Relaxed structures: amorphous Ni83B17

A learned potential made each cell by melting and quenching, and DFT then relaxed it at 0 K.

A cell of the glass, with its volume free (B18Ni86), relaxed in r2SCAN:
104
Lattice="10.0561 0 0 0 10.0561 0 0 0 10.0561" pbc="T T T"
B 1.781 8.879 0.059
Ni 5.427 3.084 0.189
Ni 0.533 0.403 0.288
Ni 3.777 8.853 0.276
B 3.789 2.182 0.45
Ni 7.071 5.337 0.499
Ni 0.07 8.021 0.576
Ni 5.823 7.38 0.706
Ni 9.339 5.898 0.823
Ni 2.119 6.828 0.819
B 9.04 1.514 1.001
B 2.475 4.979 0.971
Ni 8.401 9.558 0.974
Ni 2.759 0.747 1.191
Ni 7.042 1.571 1.204
Ni 8.624 3.499 1.224
Ni 4.461 5.252 1.204
Ni 0.741 2.278 1.67
Ni 2.94 3.291 1.754
Ni 0.781 4.558 1.94
Ni 5.442 9.479 1.977
Ni 6.372 3.806 2.133
Ni 1.737 8.875 2.066
Ni 4.776 1.772 2.297
Ni 4.097 7.491 2.272
Ni 8.056 7.496 2.302
B 9.628 8.678 2.498
Ni 6.069 6.081 2.647
B 3.574 9.54 2.555
Ni 9.724 0.54 2.817
Ni 0.483 6.899 2.754
Ni 8.49 5.148 2.947
Ni 7.377 0.005 2.999
Ni 2.632 5.705 3.049
Ni 4.348 4.039 3.523
Ni 2.151 0.72 3.573
Ni 6.929 2.21 3.644
Ni 9.304 2.878 3.613
Ni 1.78 3.113 3.739
B 3.585 2.177 3.881
Ni 6.265 8.132 3.924
B 7.427 6.4 4.006
Ni 2.99 8.273 4.123
Ni 4.439 0.268 4.198
Ni 0.598 5.049 4.195
Ni 0.717 8.795 4.237
B 8.423 1.104 4.437
Ni 6.492 4.51 4.403
Ni 4.533 6.338 4.493
B 1.395 6.869 4.664
Ni 9.195 6.938 4.815
Ni 8.508 9.159 4.801
Ni 0.23 0.943 5.146
Ni 5.097 2.493 5.202
Ni 6.554 0.488 5.293
Ni 8.573 4.744 5.367
Ni 2.834 4.659 5.47
B 4.839 4.505 5.559
Ni 2.547 2.02 5.692
Ni 0.44 3.241 5.694
Ni 8.087 2.515 5.839
Ni 4.821 8.453 5.781
B 6.837 8.6 5.809
Ni 6.819 6.548 5.867
Ni 2.239 9.688 6.086
Ni 2.697 7.226 6.186
Ni 0.783 5.716 6.4
Ni 0.454 8.138 6.502
Ni 4.313 0.695 6.648
B 8.904 6.157 6.717
Ni 6.462 4.153 6.75
Ni 8.523 0.349 6.857
Ni 4.664 6.018 6.868
Ni 8.184 7.978 7.163
Ni 4.175 3.325 7.281
Ni 6.341 1.863 7.432
Ni 0.663 1.354 7.453
Ni 6.257 9.555 7.461
Ni 1.752 3.508 7.566
Ni 9.336 4.137 7.564
B 2.833 1.713 7.66
B 8.778 2.197 7.678
Ni 2.633 5.559 7.848
Ni 4.023 8.609 7.934
Ni 7.609 5.689 8.169
Ni 5.995 7.386 8.364
Ni 9.822 6.514 8.508
Ni 1.818 7.658 8.534
Ni 9.872 9.144 8.535
Ni 2.239 9.997 8.541
B 7.864 9.2 8.696
Ni 5.466 4.952 8.832
Ni 4.387 1.069 9.019
Ni 7.444 3.361 8.982
Ni 8.188 1.004 9.171
B 6.291 1.544 9.396
Ni 9.848 2.681 9.398
Ni 3.971 6.664 9.38
Ni 2.07 2.141 9.475
Ni 3.373 4.053 9.496
B 8.955 4.633 9.482
Ni 1.049 4.76 9.565
Ni 7.949 7.559 9.737
Ni 6.215 9.603 9.812

A cell of the glass, with its volume free (B16Ni81), relaxed in r2SCAN:
97
Lattice="9.8459 0 0 0 9.8459 0 0 0 9.8459" pbc="T T T"
B 6.727 3.17 0.101
Ni 4.187 4.555 0.087
B 6.384 7.147 0.61
Ni 8.357 7.442 0.698
Ni 4.804 8.546 0.712
Ni 0.806 7.453 0.769
B 9.285 1.667 1.101
Ni 2.855 2.871 1.068
Ni 6.612 5.116 1.13
Ni 1.225 0.769 1.178
Ni 3.667 0.635 1.333
Ni 6.131 0.607 1.346
Ni 9.33 5.333 1.414
Ni 5.321 2.762 1.473
Ni 0.552 3.243 1.548
Ni 4.524 6.516 1.547
Ni 2.113 5.473 1.567
Ni 7.878 2.977 1.794
Ni 8.523 9.826 1.768
Ni 2.705 8.019 1.977
Ni 6.737 8.295 2.205
B 9.357 8.029 2.313
Ni 4.267 4.519 2.547
B 7.607 4.772 2.821
B 3.734 2.738 2.955
Ni 0.828 9.263 3.089
B 2.955 9.63 3.092
Ni 2.174 1.565 3.175
Ni 8.269 6.632 3.235
Ni 0.849 6.736 3.19
Ni 4.655 8.552 3.212
Ni 4.857 1.205 3.322
Ni 9.551 1.616 3.282
Ni 2.088 3.968 3.303
Ni 5.92 6.121 3.334
Ni 7.208 1.133 3.498
Ni 6.237 3.426 3.515
Ni 9.413 4.295 3.552
Ni 3.28 6.254 3.774
Ni 8.411 8.909 4.009
B 6.645 7.806 4.111
Ni 2.34 8.243 4.539
Ni 4.755 4.6 4.913
Ni 7.401 5.091 4.859
Ni 3.753 0.157 5.004
Ni 3.401 2.553 4.999
Ni 8.052 2.793 5.038
Ni 0.844 2.876 5.04
Ni 6.251 9.479 5.145
Ni 1.3 0.617 5.2
Ni 9.684 6.072 5.256
Ni 4.9 7.503 5.262
Ni 5.811 2.001 5.464
Ni 2.423 4.663 5.468
B 9.302 4.195 5.594
Ni 8.587 0.653 5.806
Ni 7.644 7.302 5.786
Ni 0.175 8.427 5.783
B 3.765 6.052 5.932
B 6.415 3.895 6.065
Ni 1.859 6.765 6.344
B 4.655 9.232 6.583
Ni 5.741 5.783 6.728
Ni 2.522 9.271 6.896
Ni 4.034 1.312 7.012
Ni 4.688 3.481 7.023
Ni 9.418 2.688 7.088
Ni 0.714 4.766 7.124
Ni 8.155 4.914 7.102
B 9.214 6.851 7.1
Ni 2.099 2.79 7.167
Ni 6.071 8.119 7.34
Ni 6.519 0.52 7.42
Ni 3.807 7.476 7.438
Ni 0.622 0.571 7.476
Ni 7.118 2.69 7.525
Ni 8.414 8.738 7.594
Ni 3.248 5.15 7.747
B 8.507 0.968 7.849
Ni 0.83 7.948 8.134
B 1.613 6.108 8.345
Ni 7.428 6.652 8.535
Ni 6.208 4.504 8.631
Ni 4.507 9.604 8.624
B 3.362 3.245 8.694
Ni 2.64 1.393 9.001
Ni 9.598 5.972 8.961
Ni 5.113 2.143 9.073
Ni 5.175 6.554 9.068
Ni 0.367 2.148 9.223
Ni 8.542 3.873 9.373
Ni 1.609 4.28 9.357
Ni 6.882 8.966 9.47
Ni 9.527 9.572 9.515
Ni 7.733 1.46 9.617
Ni 2.909 6.774 9.607
Ni 2.355 9.03 9.595

A cell of the glass, with its volume free (B18Ni85), relaxed in r2SCAN:
103
Lattice="10.0161 0 0 0 10.0161 0 0 0 10.0161" pbc="T T T"
Ni 6.76 8.552 0.041
Ni 9.557 8.948 0.05
Ni 5.071 1.188 0.109
Ni 2.859 2.752 0.062
Ni 4.426 8.794 0.341
Ni 1.325 0.742 0.462
Ni 7.251 4.679 0.478
B 4.924 3.101 0.556
Ni 5.624 6.385 0.895
B 3.252 0.499 1.009
Ni 8.997 1.138 1.056
Ni 6.874 2.507 1.073
Ni 0.904 4.852 1.13
Ni 2.066 8.606 1.137
B 2.024 6.509 1.217
Ni 3.301 4.879 1.346
B 8.964 5.433 1.319
Ni 6.679 0.229 1.635
Ni 9.108 3.427 1.671
Ni 0.105 7.074 1.848
Ni 8.169 8.365 1.826
Ni 3.942 2.218 2.067
Ni 1.501 2.703 2.069
Ni 5.514 4.244 2.09
Ni 3.764 7.268 2.058
Ni 5.982 8.125 2.375
Ni 0.152 9.471 2.356
Ni 4.391 9.847 2.539
Ni 7.449 6.092 2.561
B 7.881 1.791 2.671
Ni 2.17 0.606 2.896
Ni 5.968 1.821 3.233
Ni 1.96 6.189 3.197
Ni 9.641 5.27 3.375
Ni 9.686 1.683 3.465
B 0.504 3.526 3.511
Ni 7.623 3.748 3.484
Ni 3.167 3.963 3.51
B 0.969 7.956 3.486
Ni 8.018 9.952 3.498
Ni 4.89 6.027 3.648
Ni 9.03 7.773 3.932
B 4.776 8.067 3.906
Ni 2.849 8.535 3.95
B 6.72 5.353 4.321
Ni 3.929 1.62 4.405
Ni 5.39 3.78 4.394
Ni 6.703 7.491 4.552
Ni 5.762 9.816 4.577
Ni 0.675 9.629 4.66
Ni 1.583 2.168 4.805
Ni 7.579 1.82 4.92
B 2.551 0.316 5.026
Ni 1.429 4.622 4.958
Ni 9.404 3.46 5.237
Ni 3.12 6.288 5.347
Ni 0.727 6.929 5.278
Ni 8.371 5.876 5.401
Ni 8.143 9.235 5.659
Ni 3.59 3.842 5.899
Ni 5.598 5.698 5.958
Ni 4.771 7.965 5.958
Ni 9.526 1.192 6.098
Ni 7.122 3.882 6.119
B 3.071 1.943 6.195
Ni 5.445 2.231 6.226
Ni 2.356 8.564 6.169
B 6.31 9.22 6.369
Ni 4.143 0.243 6.518
B 2.241 4.956 6.83
Ni 0.085 8.776 6.837
Ni 1.71 0.638 6.949
Ni 6.976 7.399 6.949
Ni 0.265 4.975 6.974
Ni 7.207 0.947 7.073
Ni 1.444 2.979 7.157
B 8.398 4.945 7.207
B 5.295 4.11 7.254
Ni 1.725 6.772 7.514
Ni 3.916 5.666 7.555
Ni 8.75 2.945 7.704
Ni 9.134 6.833 7.746
Ni 3.88 2.677 7.977
Ni 3.595 8.232 8.047
B 5.309 1.271 8.078
Ni 8.164 8.995 8.143
Ni 6.776 5.264 8.167
Ni 5.66 9.407 8.209
Ni 9.773 0.818 8.468
B 1.706 1.686 8.7
Ni 6.334 2.909 8.66
Ni 1.436 8.917 8.714
Ni 5.474 7.077 8.754
Ni 3.251 0.425 8.902
Ni 1.995 4.701 8.893
Ni 9.235 4.798 9.196
Ni 7.427 0.834 9.386
Ni 4.756 4.651 9.463
Ni 0.73 6.805 9.625
Ni 0.418 2.845 9.682
B 8.357 2.772 9.697
Ni 3.24 6.672 9.706
Ni 8.254 6.816 9.999

A cell of the glass, with its volume free (B16Ni81), relaxed in r2SCAN:
97
Lattice="9.8528 0 0 0 9.8528 0 0 0 9.8528" pbc="T T T"
Ni 7.652 0.876 0.111
Ni 0.42 1.469 0.247
Ni 4.891 8.538 0.176
Ni 5.036 1.371 0.268
Ni 7.249 8.256 0.321
B 5.813 6.673 0.458
B 2.913 8.308 0.479
Ni 0.102 5.838 0.942
Ni 3.674 3.944 1.048
Ni 3.662 6.524 1.023
Ni 1.111 3.536 1.179
Ni 1.477 9.585 1.248
Ni 6.023 4.858 1.422
Ni 2.935 1.621 1.45
B 9.01 2.317 1.665
Ni 6.965 2.452 1.711
Ni 9.392 8.205 1.67
Ni 7.741 6.568 1.938
Ni 6.033 9.802 1.891
Ni 1.707 7.532 2.223
Ni 3.704 9.004 2.172
Ni 8.404 0.402 2.323
Ni 8.447 4.298 2.277
Ni 5.531 7.358 2.333
Ni 2.127 5.249 2.408
Ni 0.749 1.647 2.613
Ni 4.83 2.617 2.578
B 4.555 0.754 3.088
Ni 4.436 4.994 3.103
B 6.314 5.706 3.202
Ni 0.018 6.056 3.225
Ni 2.697 3.115 3.418
Ni 2.646 0.669 3.6
Ni 3.469 7.003 3.615
B 8.943 7.795 3.564
Ni 8.599 2.374 3.679
Ni 7.121 8.563 3.696
Ni 6.346 1.26 3.828
Ni 0.537 3.903 3.78
Ni 0.408 9.379 3.783
Ni 6.502 3.822 3.874
B 2.465 8.625 3.911
Ni 7.813 6.211 4.302
Ni 4.656 9.107 4.482
Ni 1.184 7.334 4.741
Ni 2.398 5.232 4.845
Ni 5.487 6.683 4.802
Ni 8.254 0.452 4.922
Ni 1.031 1.779 4.986
Ni 4.205 1.658 5.086
Ni 4.367 3.983 5.149
Ni 8.452 4.123 5.23
B 7.389 2.378 5.307
B 2.588 3.092 5.418
Ni 8.81 8.105 5.514
Ni 2.028 9.55 5.683
B 0.071 0.031 5.907
Ni 3.229 7.519 5.928
Ni 9.63 5.951 6.052
Ni 6.562 8.534 6.147
Ni 6.22 1.017 6.177
Ni 0.913 3.907 6.192
Ni 9.109 2.108 6.477
Ni 6.217 3.602 6.469
Ni 7.193 6.044 6.539
B 4.967 7.626 6.677
Ni 4.749 5.643 6.826
Ni 2.621 1.729 6.892
Ni 4.239 9.543 6.933
Ni 1.968 5.958 7.115
Ni 0.695 8.041 7.128
Ni 8.36 0.002 7.297
Ni 3.183 3.949 7.286
B 2.418 8.901 7.541
Ni 8.372 4.213 7.629
Ni 0.873 0.529 7.771
Ni 4.753 1.989 7.807
Ni 8.232 7.642 7.923
Ni 7.236 2.064 7.987
B 6.372 4.942 7.991
Ni 0.734 3.01 8.284
Ni 5.966 7.191 8.312
Ni 9.822 5.96 8.374
Ni 3.479 7.437 8.409
Ni 6.128 9.741 8.404
B 9.092 1.549 8.515
Ni 3.004 0.096 9.116
Ni 2.873 2.556 9.202
Ni 4.705 5.266 9.159
Ni 6.05 3.394 9.415
Ni 2.147 5.071 9.353
Ni 9.37 9.222 9.36
B 0.203 4.409 9.479
Ni 7.555 5.646 9.513
Ni 1.288 7.629 9.517
Ni 8.54 3.216 9.822
B 8.977 7.237 9.76

A cell of the glass, with its volume free (B18Ni85), relaxed in r2SCAN:
103
Lattice="10.0345 0 0 0 10.0345 0 0 0 10.0345" pbc="T T T"
Ni 2.423 7.131 0.111
B 6.794 7.052 0.178
Ni 8.456 8.134 0.345
Ni 3.741 5.21 0.427
Ni 0.703 9.128 0.42
Ni 5.671 0.992 0.515
Ni 1.922 1.222 0.472
Ni 1.128 4.941 0.722
Ni 6.542 5.187 0.67
Ni 9.358 3.267 0.825
Ni 3.538 9.297 0.849
Ni 4.823 7.303 1.263
Ni 5.486 3.112 1.528
Ni 8.81 5.497 1.478
Ni 7.058 9.461 1.69
Ni 9.943 1.145 1.796
B 7.524 3.823 1.826
Ni 0.485 7.153 1.759
Ni 3.716 1.498 1.866
Ni 7.614 1.798 1.922
B 2.223 8.073 1.852
Ni 2.72 3.833 2.029
Ni 7.053 7.144 2.143
Ni 4.961 5.179 2.545
Ni 2.724 6.223 2.52
Ni 1.771 9.879 2.472
Ni 9.303 9.129 2.708
B 5.622 8.526 2.811
Ni 0.71 5.012 3.031
Ni 5.671 0.699 3.074
Ni 1.612 2.15 3.16
Ni 8.988 3.454 3.196
Ni 3.697 8.387 3.185
B 7.745 0.388 3.328
Ni 7.282 5.151 3.409
Ni 8.999 6.922 3.557
Ni 4.273 3.078 3.676
Ni 1.291 7.938 3.871
Ni 3.447 0.68 4.043
Ni 6.661 2.858 3.97
B 2.376 4.047 4.019
Ni 9.26 1.287 4.086
Ni 5.592 6.874 4.12
Ni 7.203 8.686 4.077
B 5.595 4.642 4.425
Ni 3.752 5.283 4.612
Ni 1.157 0.238 4.772
B 5.174 1.622 4.798
Ni 0.74 3.457 4.873
B 2.747 9.046 4.86
Ni 5.072 9.321 5.025
Ni 9.182 5.123 5.12
Ni 1.476 5.892 5.115
Ni 7.061 0.827 5.244
B 9.934 7.1 5.264
Ni 2.788 2.356 5.394
Ni 9.23 8.93 5.355
Ni 3.602 7.435 5.508
Ni 8.691 2.775 5.716
Ni 7.655 6.848 5.729
Ni 7.043 4.452 5.774
B 5.728 7.699 5.931
Ni 4.88 3.441 6.048
Ni 1.411 8.107 6.336
Ni 0.759 1.868 6.535
Ni 2.465 4.363 6.468
Ni 5.286 5.911 6.508
Ni 2.716 0.13 6.586
Ni 4.869 1.072 6.634
Ni 7.054 8.918 6.713
B 0.499 9.889 6.659
Ni 6.932 2.448 7.045
Ni 8.696 0.593 7.086
Ni 0.099 4.101 7.127
B 8.207 5.327 7.127
Ni 9.84 6.435 7.117
Ni 4.721 8.702 7.445
Ni 2.901 2.323 7.74
Ni 3.226 6.807 7.722
Ni 4.044 4.556 8.147
Ni 6.579 4.597 8.134
Ni 9.726 8.66 8.123
B 1.322 7.238 8.222
Ni 6.525 0.58 8.306
Ni 7.641 7.003 8.324
Ni 8.965 2.48 8.397
Ni 0.871 0.705 8.483
Ni 5.195 2.515 8.517
Ni 1.698 5.263 8.519
Ni 2.318 8.905 8.56
B 7.832 9.083 8.571
Ni 3.99 0.533 8.944
Ni 8.821 4.823 9.044
Ni 5.265 6.499 8.988
Ni 1.136 3.092 9.147
B 4.055 8.111 9.29
Ni 0.023 6.711 9.566
Ni 5.983 8.763 9.612
B 5.256 4.092 9.714
Ni 7.151 2.927 9.838
Ni 8.393 0.514 9.871
B 10.025 1.633 9.942
Ni 3.466 2.924 9.998

A cell of the glass, with its volume free (B16Ni81), relaxed in r2SCAN:
97
Lattice="9.8507 0 0 0 9.8507 0 0 0 9.8507" pbc="T T T"
Ni 5.482 2.414 0.098
Ni 1.4 7.437 0.146
Ni 7.688 8.557 0.483
B 1.968 1.375 0.61
Ni 8.35 4.41 0.557
Ni 3.17 3.404 0.697
Ni 9.767 0.326 0.751
Ni 5.499 4.815 0.822
Ni 5.639 9.78 0.806
B 8.523 2.272 0.897
Ni 0.558 2.945 0.887
Ni 5.336 7.348 0.897
Ni 2.751 9.294 0.93
Ni 9.238 6.8 1.116
Ni 1.409 5.285 1.154
Ni 3.785 1.367 1.597
B 4.919 3.231 1.944
Ni 7.649 0.721 2
Ni 7.026 3.162 2.047
Ni 3.053 7.208 2.011
B 8.83 8.698 2.016
Ni 7.25 5.874 2.207
Ni 0.97 8.319 2.349
Ni 3.576 4.984 2.407
Ni 1.595 0.952 2.518
Ni 9.392 4.744 2.537
Ni 4.583 9.061 2.632
Ni 1.645 3.53 2.842
Ni 5.635 1.474 2.929
Ni 9.276 2.342 2.902
Ni 6.934 8.417 2.918
Ni 5.182 6.721 3.15
B 2.657 9.103 3.061
Ni 3.717 2.839 3.514
Ni 1.31 6.133 3.486
Ni 8.987 7.333 3.524
Ni 9.353 9.827 3.503
Ni 5.567 4.367 3.626
B 3.328 6.398 3.902
Ni 3.462 0.729 4.224
Ni 7.525 1.386 4.342
Ni 7.818 3.854 4.303
B 8.922 5.505 4.259
Ni 1.231 1.862 4.629
Ni 2.898 4.629 4.702
Ni 7.09 6.151 4.676
B 5.916 7.797 4.714
Ni 3.812 8.254 4.703
Ni 5.734 9.724 4.726
Ni 0.402 4.144 4.753
Ni 1.553 9.18 4.783
B 9.147 2.435 4.972
B 9.604 8.481 5.027
Ni 5.406 2.308 5.185
Ni 4.783 6.229 5.447
Ni 7.707 8.377 5.537
Ni 2.273 6.743 5.629
Ni 9.733 6.551 5.704
Ni 9.253 0.548 5.771
Ni 3.036 2.689 6.014
Ni 6.118 4.403 6.052
Ni 4.214 0.613 6.474
Ni 7.66 2.632 6.456
Ni 6.894 0.542 6.662
Ni 0.296 2.687 6.722
Ni 8.787 4.647 6.709
Ni 1.488 4.72 6.687
Ni 1.771 0.85 6.767
Ni 5.431 8.212 6.825
Ni 0.388 8.503 6.943
Ni 2.835 8.655 6.909
Ni 3.877 4.888 7.063
Ni 7.235 6.372 7.081
B 3.825 6.945 7.126
Ni 4.935 2.65 7.55
Ni 9.216 0.559 8.039
Ni 2.011 6.58 7.969
Ni 7.716 8.521 7.974
B 6.731 2.106 8.184
Ni 2.676 3.431 8.283
Ni 9.437 6.754 8.345
Ni 5.509 0.249 8.423
Ni 6.595 4.191 8.436
Ni 5.225 6.249 8.422
B 8.409 5.059 8.558
Ni 8.657 2.874 8.664
Ni 1.079 1.908 8.801
Ni 1.507 9.421 8.815
Ni 3.373 1.116 8.93
Ni 0.564 4.604 8.881
B 4.518 4.176 8.963
B 5.993 8.143 8.987
Ni 3.885 8.205 8.976
B 9.464 8.646 9.118
Ni 7.525 0.979 9.542
Ni 7.268 6.401 9.561
Ni 3.356 5.728 9.77
